Relaxed structures: P63/mmc MnTe(0001) on P-3m1 Nd2O2Se(0001)

2 cells of MnTe(0001) on 2 of Nd2O2Se(0001), with [2-1-10] along [11-20]; the film is strained by −3.0% and −3.0% in the plane and +2.3% along its normal. The learned potential PET-MAD placed the film on the substrate, for up to three pairs of terminations. DFT then relaxed up to 6 Å on each side of the interface, with the rest of the substrate held and the rest of the film rigid, and the same atoms of each slab alone.

The interface (14 Mn, 12 Nd, 12 O, 6 Se and 14 Te atoms), relaxed in r2SCAN+rVV10:
58
Lattice="3.9906 0 0 0 6.9119 0 0 0 60.48" pbc="T T F"
O 3.989 2.302 7.103
O 1.994 5.758 7.103
Nd 1.993 1.152 7.68
Nd 3.988 4.608 7.68
Se 3.99 0.004 9.784
Se 1.994 3.459 9.784
Nd 0 2.304 11.89
Nd 1.995 5.76 11.89
O 1.995 1.152 12.495
O 0 4.608 12.495
O 0 2.304 14.259
O 1.995 5.76 14.259
Nd 1.995 1.152 14.863
Nd 0 4.608 14.863
Se 0 0 16.888
Se 1.995 3.456 16.888
Nd 0 2.304 18.913
Nd 1.995 5.76 18.913
O 1.995 1.152 19.518
O 0 4.608 19.518
O 0 2.304 21.282
O 1.995 5.76 21.282
Nd 1.995 1.151 21.898
Nd 0 4.609 21.896
Se 1.996 3.466 23.936
Se 0 6.901 23.941
Nd 0.001 2.298 25.969
Nd 1.996 5.76 26.001
O 1.996 1.164 26.52
O 0.001 4.592 26.579
Te 0.004 0.067 29.309
Mn 1.999 5.895 30.851
Mn 0.003 1.866 31.25
Te 0.003 4.349 32.448
Te 1.999 0.913 32.921
Mn 1.999 5.417 34.339
Mn 0.003 2.147 34.446
Te 1.999 3.209 36.087
Te 0.004 6.665 36.087
Mn 0.004 2.057 37.767
Mn 1.999 5.513 37.767
Te 1.999 0.905 39.447
Te 0.004 4.361 39.447
Mn 0.004 2.057 41.128
Mn 1.999 5.513 41.128
Te 1.999 3.209 42.808
Te 0.004 6.665 42.808
Mn 0.004 2.057 44.488
Mn 1.999 5.513 44.488
Te 1.999 0.905 46.168
Te 0.004 4.361 46.168
Mn 1.999 5.414 47.872
Mn 0.004 2.163 47.977
Te 0.007 6.67 49.449
Te 2 3.219 49.973
Mn 2.003 5.745 51.214
Mn 0.008 1.631 51.637
Te 2.003 0.575 53.24

The strained slab of P63/mmc MnTe(0001) alone (14 Mn and 14 Te atoms), relaxed in r2SCAN+rVV10:
28
Lattice="3.9906 0 0 0 6.9119 0 0 0 38.4" pbc="T T F"
Te 0.004 0.104 7.295
Mn 2 5.942 8.836
Mn 0.003 1.861 9.275
Te 0.003 4.359 10.461
Te 1.999 0.914 10.961
Mn 1.998 5.411 12.37
Mn 0.004 2.158 12.49
Te 2.001 3.218 14.159
Te 0.006 6.674 14.159
Mn 0.006 2.066 15.839
Mn 2.001 5.522 15.839
Te 2.001 0.914 17.52
Te 0.006 4.37 17.52
Mn 0.006 2.066 19.2
Mn 2.001 5.522 19.2
Te 2.001 3.218 20.88
Te 0.006 6.674 20.88
Mn 0.006 2.066 22.561
Mn 2.001 5.522 22.561
Te 2.001 0.914 24.241
Te 0.006 4.37 24.241
Mn 2.001 5.423 25.945
Mn 0.006 2.172 26.049
Te 0.009 6.678 27.521
Te 2.002 3.228 28.046
Mn 2.005 5.753 29.286
Mn 0.01 1.639 29.709
Te 2.005 0.584 31.313
